Relaxed surfaces of Ti6BAs2 (P-62m)

Miller indices refer to the conventional cell with roughly a = 6.7 Å, c = 3.4 Å. A slab's termination, or an adsorbate's site, needn't be the most stable one. Unless it was free, the lattice is the bulk crystal's, which may come from another functional.

A (21-31) slab (12 As, 6 B and 36 Ti atoms), relaxed in r2SCAN with the first 18 atoms held:
54
Lattice="7.5196 0 0 0.1508 9.5817 0 0 0 25.0436" pbc="T T F"
Ti 1.333 7.708 11.042
Ti 4.311 5.77 11.07
As 3.911 8.413 11.115
B 1.564 2.431 11.423
Ti 1.648 4.754 11.479
As 6.888 6.03 11.73
Ti 0.083 0.678 11.799
Ti 3.744 3.075 11.912
Ti 6.72 3.395 12.155
Ti 2.746 0.557 12.888
Ti 5.875 8.201 12.916
As 5.324 1.262 12.961
B 3.129 4.861 13.269
Ti 3.212 7.184 13.325
Ti 1.648 3.108 13.645
As 0.933 8.46 13.576
Ti 5.308 5.506 13.758
Ti 0.765 5.826 14.001
As 0.635 3.475 7.373
Ti 5.756 2.783 7.536
Ti 1.156 0.956 7.566
Ti 6.262 9.512 7.777
As 3.778 1.086 7.901
B 6.082 7.217 7.952
Ti 4.754 5.508 8.089
Ti 0.767 7.83 8.18
Ti 3.828 8.134 8.591
As 2.363 5.952 9.131
Ti 2.699 3.282 9.171
Ti 7.264 5.265 9.192
B 0.182 9.576 9.583
Ti 0.052 2.322 9.675
As 5.268 3.631 9.874
Ti 6.216 7.89 10.036
Ti 2.207 0.644 10.055
Ti 5.143 0.997 10.302
Ti 7.277 1.028 14.785
Ti 4.325 2.995 14.76
As 6.906 3.681 14.822
Ti 4.577 0.002 15.108
B 4.665 7.256 15.181
As 2.309 1.325 15.401
Ti 3.202 5.523 15.558
Ti 6.868 7.921 15.688
Ti 2.348 8.294 15.783
Ti 1.378 3.463 16.536
Ti 5.948 5.415 16.455
As 0.97 6.186 16.711
B 5.997 0.225 16.875
Ti 6.23 2.438 17.017
Ti 4.765 8.047 17.307
Ti 0.692 0.548 17.361
Ti 3.791 1.166 17.421
As 4.025 3.793 17.366

A (31-40) slab (14 As, 7 B and 42 Ti atoms), relaxed in r2SCAN with the first 26 atoms held:
63
Lattice="3.4297 0 0 0 24.1282 0 0 0 27.39" pbc="T T F"
Ti 1.715 6.932 11.598
B 0 12.992 11.696
Ti 0 4.654 12.003
Ti 1.715 20.577 12.172
As 1.715 23.2 12.232
Ti 0 15.571 12.334
Ti 0 1.119 12.359
As 1.715 9.28 12.768
Ti 1.715 17.964 12.927
Ti 1.715 13.428 13.205
B 0 19.488 13.304
Ti 0 11.15 13.611
Ti 1.715 2.945 13.779
As 1.715 5.568 13.84
Ti 0 22.067 13.942
Ti 0 7.615 13.966
As 1.715 15.776 14.375
Ti 1.715 0.331 14.534
Ti 1.715 19.924 14.813
B 0 1.856 14.911
Ti 0 17.646 15.218
Ti 1.715 9.441 15.387
As 1.715 12.064 15.447
Ti 0 4.435 15.549
Ti 0 14.111 15.574
As 1.715 22.272 15.983
Ti 1.715 1.069 7.419
As 1.715 3.615 7.424
Ti 0 5.565 7.775
Ti 1.715 22.555 8.184
B 0 24.086 8.525
Ti 1.715 7.578 8.891
As 1.715 10.165 9.021
Ti 0 2.506 9.133
Ti 0 12.094 9.379
As 1.715 20.411 9.547
Ti 1.715 4.97 9.742
Ti 1.715 0.411 9.999
B 0 6.549 10.033
Ti 0 22.28 10.397
Ti 1.715 14.094 10.519
As 1.715 16.7 10.629
Ti 0 9.057 10.725
Ti 0 18.756 10.804
As 1.715 2.765 11.172
Ti 1.715 11.469 11.346
Ti 1.715 6.867 16.131
Ti 1.715 2.284 16.451
Ti 0 0.022 16.622
B 0 8.401 16.611
Ti 0 20.545 16.918
Ti 1.715 15.957 16.985
As 1.715 18.601 17.139
Ti 0 10.943 17.161
As 1.715 4.622 17.569
Ti 1.715 13.366 17.723
Ti 1.715 8.793 18.101
Ti 0 6.488 18.166
B 0 14.893 18.189
Ti 0 17.293 18.643
As 1.715 11.149 19.186
Ti 1.715 15.301 19.682
Ti 0 13.052 19.774

A (31-40) slab (14 As, 7 B and 42 Ti atoms), relaxed in r2SCAN with the first 22 atoms held:
63
Lattice="3.4297 0 0 0 24.1282 0 0 0 25.7826" pbc="T T F"
As 1.715 2.784 11.161
Ti 1.715 11.467 11.319
Ti 1.715 6.932 11.598
B 0 12.992 11.696
Ti 0 4.654 12.003
Ti 1.715 20.577 12.172
As 1.715 23.2 12.232
Ti 0 15.571 12.334
Ti 0 1.119 12.359
As 1.715 9.28 12.768
Ti 1.715 17.964 12.927
Ti 1.715 13.428 13.205
B 0 19.488 13.304
Ti 0 11.15 13.611
Ti 1.715 2.945 13.779
As 1.715 5.568 13.84
Ti 0 22.067 13.942
Ti 0 7.615 13.966
As 1.715 15.776 14.375
Ti 1.715 0.331 14.534
Ti 1.715 19.924 14.813
B 0 1.856 14.911
Ti 1.715 1.116 7.387
As 1.715 3.65 7.421
Ti 0 20.18 7.701
Ti 0 5.606 7.772
As 1.715 13.955 7.995
Ti 1.715 22.53 8.07
Ti 1.715 18.093 8.318
B 0 0.03 8.479
Ti 0 15.729 8.847
Ti 1.715 7.626 8.88
As 1.715 10.22 9.016
Ti 0 2.526 9.126
Ti 0 12.284 9.158
As 1.715 20.399 9.588
Ti 1.715 4.998 9.736
Ti 1.715 0.406 9.971
B 0 6.585 10.022
Ti 0 22.282 10.379
Ti 1.715 14.09 10.587
As 1.715 16.72 10.601
Ti 0 9.096 10.717
Ti 0 18.725 10.714
Ti 0 17.658 15.195
Ti 1.715 9.445 15.377
As 1.715 12.09 15.44
Ti 0 14.095 15.53
Ti 0 4.436 15.551
Ti 1.715 6.882 16.129
As 1.715 22.252 16.068
Ti 1.715 2.296 16.457
Ti 0 0.027 16.612
B 0 8.405 16.604
Ti 0 20.462 16.926
Ti 0 10.892 16.991
Ti 1.715 15.899 17.117
As 1.715 18.519 17.065
As 1.715 4.654 17.577
B 0 14.58 17.725
Ti 1.715 13.162 17.846
Ti 1.715 8.856 18.059
Ti 0 6.56 18.179

A (10-12) slab (14 As, 7 B and 42 Ti atoms), relaxed in r2SCAN:
63
Lattice="6.692 0 0 0 12.0876 0 0 0 25.8716" pbc="T T F"
As 6.674 8.028 7.406
Ti 1.131 1.898 7.622
Ti 2.512 7.459 7.741
Ti 4.989 6.153 8.007
Ti 4.343 12.029 8.153
B 6.662 0.044 8.255
As 0.022 4.137 8.372
Ti 2.566 4.811 8.459
Ti 1.172 9.959 8.704
As 3.367 2.307 8.822
Ti 4.702 8.752 9.009
Ti 5.873 1.827 9.372
Ti 0.656 6.563 9.621
B 3.375 6.575 9.634
Ti 1.6 0.504 9.765
As 3.317 10.688 10.124
Ti 5.887 11.282 10.194
Ti 4.69 4.339 10.259
Ti 1.342 3.212 10.592
As 0.003 8.878 10.776
Ti 2.559 8.333 10.905
Ti 4.009 0.976 11.306
Ti 4.925 7.021 11.29
B 0.004 0.986 11.357
Ti 2.566 5.717 11.651
As 0.003 5.17 11.806
Ti 1.345 10.836 11.987
As 3.353 3.315 12.347
Ti 4.667 9.706 12.31
Ti 5.902 2.78 12.538
Ti 1.583 1.46 12.936
Ti 0.699 7.503 12.936
B 3.346 7.503 12.936
Ti 5.902 0.14 13.334
As 3.353 11.692 13.524
Ti 4.667 5.301 13.562
Ti 1.345 4.171 13.885
As 0.003 9.837 14.066
Ti 2.566 9.29 14.221
B 0.004 1.933 14.514
Ti 4.009 1.943 14.566
Ti 4.925 7.986 14.582
Ti 2.559 6.674 14.967
As 0.003 6.128 15.096
Ti 1.342 11.795 15.279
Ti 4.69 10.668 15.613
Ti 5.887 3.725 15.678
As 3.317 4.319 15.748
Ti 1.6 2.415 16.107
B 3.375 8.432 16.238
Ti 0.656 8.444 16.251
Ti 5.873 1.093 16.499
Ti 4.702 6.255 16.863
As 3.367 0.612 17.05
Ti 1.172 5.048 17.168
Ti 2.566 10.196 17.412
As 0.022 10.87 17.5
B 6.662 2.875 17.617
Ti 4.343 2.978 17.718
Ti 4.989 8.854 17.865
Ti 2.512 7.548 18.131
Ti 1.131 1.021 18.249
As 6.674 6.979 18.466

A (0001) slab (8 As, 4 B and 24 Ti atoms), relaxed in r2SCAN with the first 18 atoms held:
36
Lattice="6.692 0 0 -3.346 5.7954 0 0 0 26.7038" pbc="T T F"
Ti 1.571 0 10.78
Ti -0.785 1.36 10.78
As 3.346 1.932 10.78
As 0 3.864 10.78
Ti 2.561 4.435 10.78
B 0 0 12.494
Ti 4.036 0 12.494
Ti 1.328 2.3 12.494
Ti -2.018 3.495 12.494
Ti 1.571 0 14.209
Ti -0.785 1.36 14.209
As 3.346 1.932 14.209
As 0 3.864 14.209
Ti 2.561 4.435 14.209
B 0 0 15.924
Ti 4.036 0 15.924
Ti 1.328 2.3 15.924
Ti -2.018 3.495 15.924
As 3.346 1.932 7.292
As 0 3.864 7.292
Ti 1.598 0 7.413
Ti -0.799 1.384 7.413
Ti 2.547 4.411 7.413
B 0 0 9.063
Ti 4.009 0 9.06
Ti 1.341 2.323 9.06
Ti -2.005 3.472 9.06
Ti 1.617 0 17.562
Ti -0.809 1.4 17.562
Ti 2.537 4.395 17.562
As 3.346 1.932 17.811
As 0 3.864 17.811
B 0 0 19.171
Ti 4.355 0 19.243
Ti 1.168 2.024 19.243
Ti -2.178 3.772 19.243

A (30-31) slab (14 As, 7 B and 42 Ti atoms), relaxed in r2SCAN with the first 24 atoms held:
63
Lattice="6.692 0 0 3.346 11.8089 0 0 0 26.4821" pbc="T T F"
Ti 5.907 8.138 11.214
Ti 8.02 10.094 11.237
Ti 4.036 5.976 11.558
B 6.692 5.976 11.558
Ti 1.328 1.859 11.879
Ti 5.907 3.815 11.901
As 3.346 3.534 12.399
Ti 8.263 7.471 12.399
As 3.346 11.407 12.399
Ti 4.674 1.273 12.92
Ti 5.907 11.126 12.898
Ti 4.036 8.965 13.241
B 6.692 8.965 13.241
Ti 8.02 4.847 13.562
Ti 5.907 6.803 13.585
As 6.692 2.586 14.083
As 3.346 6.523 14.083
Ti 8.263 10.459 14.083
Ti 2.561 2.306 14.581
Ti 4.674 4.261 14.603
Ti 0.69 0.144 14.924
B 3.346 0.144 14.924
Ti 8.02 7.836 15.245
Ti 5.907 9.791 15.268
As 3.332 2.147 7.294
Ti 4.894 10.659 7.464
Ti 5.897 2.187 7.857
Ti 1.471 3.981 8.048
Ti 7.448 11.791 8.428
B 9.91 11.792 8.35
Ti 9.327 9.654 8.512
Ti 4.643 7.773 8.646
As 6.734 9.271 8.841
Ti 1.55 1.449 9.004
As 3.406 5.467 8.978
Ti 5.944 5.147 9.487
Ti 8.055 7.037 9.6
B 6.685 3.004 9.832
Ti 4.024 2.982 9.861
Ti 4.705 10.673 10.188
Ti 5.886 0.886 10.288
Ti 1.58 4.489 10.703
As 3.33 8.436 10.724
As 3.327 0.551 10.764
Ti 4.924 1.628 15.77
As 6.639 5.581 15.76
As 3.33 9.494 15.762
Ti 2.519 5.223 16.168
Ti 4.679 7.264 16.304
B 3.331 3.107 16.647
Ti 7.351 3.136 16.617
Ti 8.075 10.876 16.87
Ti 2.591 0.943 16.975
As 6.743 0.651 17.493
Ti 4.847 4.684 17.541
As 6.759 8.654 17.587
Ti 4.716 10.244 17.768
Ti 2.628 8.179 17.925
B 3.126 6.06 18.119
Ti 7.446 6.129 18.102
Ti 4.8 2.112 18.425
Ti 2.502 3.924 18.609
As 6.659 3.91 19.172

A (10-11) slab (8 As, 4 B and 24 Ti atoms), relaxed in r2SCAN with the first 14 atoms held:
36
Lattice="6.692 0 0 3.346 6.7342 0 0 0 26.202" pbc="T T F"
Ti 9.253 6.437 10.994
As 6.692 5.945 11.285
Ti 4.036 1.747 11.777
B 6.692 1.747 11.777
As 3.346 4.283 12.269
Ti 5.907 3.791 12.56
Ti 4.674 6.501 12.949
Ti 1.571 2.62 13.253
Ti 8.02 5.473 13.557
Ti 5.907 1.449 13.946
As 3.346 0.958 14.237
Ti 4.036 3.493 14.729
B 6.692 3.493 14.729
As 3.346 6.029 15.221
Ti 4.967 5.921 7.529
Ti 1.37 1.816 7.831
As 6.762 4.112 8.171
Ti 2.573 4.812 8.215
B 0.059 0.049 8.852
Ti 7.265 6.707 8.919
As 3.41 2.543 9.168
Ti 5.91 2.072 9.625
Ti 4.725 4.755 10.011
Ti 1.601 0.909 10.34
Ti 8.041 3.75 10.57
Ti 5.899 5.542 15.481
Ti 1.365 1.499 15.936
Ti 8.283 4.329 16.145
Ti 4.713 0.439 16.52
Ti 5.883 3.113 16.865
As 3.37 2.74 17.412
Ti 4.089 5.285 17.549
B 6.601 5.144 17.593
Ti 2.587 0.402 18.296
As 6.769 1.057 18.31
Ti 7.861 3.406 18.552
